Relaxed structures: In0.3125Ga0.6875As/In0.0625Al0.9375As0.1875P0.8125 on GaAs(001)

Each layer is strained to the substrate's lattice, and an alloy is one quasirandom cell.

A superlattice of the two layers (Al22As29Ga15In11P19), relaxed in r2SCAN:
96
Lattice="7.9917 0 0 0 7.9917 0 0 0 33.9486" pbc="T T T"
In 0.019 4.01 0.775
Ga 3.975 4.014 0.819
In 0.021 7.978 0.752
In 3.97 7.981 0.77
As 5.911 4.081 2.268
As 5.998 7.907 2.336
As 1.99 0.008 2.439
As 2.075 3.994 2.369
Ga 2.01 2.015 3.827
In 5.984 2.017 3.807
Ga 2.006 5.983 3.807
Ga 5.981 5.979 3.766
As 4.017 5.992 5.208
As 7.967 5.979 5.195
As 0.085 2.006 5.318
As 3.911 1.998 5.334
Ga 4.001 4.032 6.666
Ga 7.985 4.03 6.667
Ga 4 7.953 6.664
Ga 7.985 7.953 6.666
As 1.998 4.097 8.028
As 2.007 7.889 8.043
As 5.979 0 8.11
As 5.991 3.997 8.096
In 2.015 2.006 9.537
Ga 5.975 2.009 9.54
Ga 2.012 5.982 9.521
Ga 5.982 5.984 9.53
As 0.017 5.995 10.886
As 7.896 1.986 11.007
As 3.98 5.923 10.957
As 4.088 2.081 11.081
Ga 3.996 4.043 12.512
In 0.018 4.032 12.563
In 0.018 7.944 12.583
In 3.989 7.957 12.569
As 5.883 4.115 14.016
As 2.123 3.999 14.092
As 2.011 0.004 14.243
As 5.994 7.872 14.166
In 5.957 2.042 15.547
Ga 2.054 2.045 15.587
Ga 5.95 5.945 15.593
Ga 2.046 5.952 15.582
As 7.989 5.86 16.927
As 0.088 2.126 17.003
As 3.927 2.003 17.145
As 4.003 5.981 17.07
In 7.978 7.969 18.431
Al 4.026 4.008 18.52
Al 7.967 4.012 18.504
Al 4.022 7.974 18.501
As 1.995 4.017 19.896
P 6 3.999 19.862
P 5.917 7.99 19.902
As 2.082 7.976 19.957
Al 5.984 1.996 21.198
Al 5.983 5.997 21.205
Al 2.005 2.012 21.295
Al 2.006 5.983 21.329
P 7.965 1.989 22.549
P 4.022 1.998 22.565
P 4.028 5.994 22.579
P 7.958 6.004 22.562
Al 4.009 0.003 23.892
Al 7.979 0.003 23.889
Al 4.049 3.993 23.855
Al 7.938 3.993 23.852
P 1.997 0.001 25.207
P 5.995 0.002 25.212
As 2.006 3.995 25.192
P 5.986 3.994 25.202
Al 5.985 2.003 26.508
Al 5.985 5.989 26.508
Al 2.009 1.965 26.56
Al 2.009 6.026 26.56
P 7.97 2.07 27.803
P 7.971 5.923 27.807
P 4.021 1.985 27.863
P 4.02 6.007 27.867
Al 4.053 0.003 29.201
Al 4.042 3.993 29.167
Al 7.937 3.993 29.175
In 7.937 0.003 29.268
As 1.998 3.987 30.517
P 5.982 3.994 30.549
As 2.127 0.009 30.672
P 5.859 0.003 30.711
Al 5.947 2.044 31.946
Al 5.946 5.949 31.937
Al 2.029 2.048 31.996
Al 2.026 5.946 31.962
P 7.977 2.007 33.19
P 7.988 5.985 33.159
P 3.996 2.125 33.335
P 3.979 5.871 33.303
